Relaxed surfaces of SnTa2Re (P4/nmm)

Miller indices refer to the conventional cell with roughly a = 3.3 Å, c = 13.5 Å. A slab's termination, or an adsorbate's site, needn't be the most stable one. Unless it was free, the lattice is the bulk crystal's, which may come from another functional.

A (001) slab (2 Re, 2 Sn and 4 Ta atoms), relaxed in r2SCAN with the first 4 atoms held:
8
Lattice="3.1825 0 0 0 3.1825 0 0 0 27.1071" pbc="T T F"
Re 2.387 2.387 11.092
Ta 0.796 0.796 12.656
Ta 2.387 2.387 14.451
Re 0.796 0.796 16.015
Sn 2.387 2.387 7.355
Ta 0.796 0.796 9.54
Ta 2.387 2.387 17.567
Sn 0.796 0.796 19.752
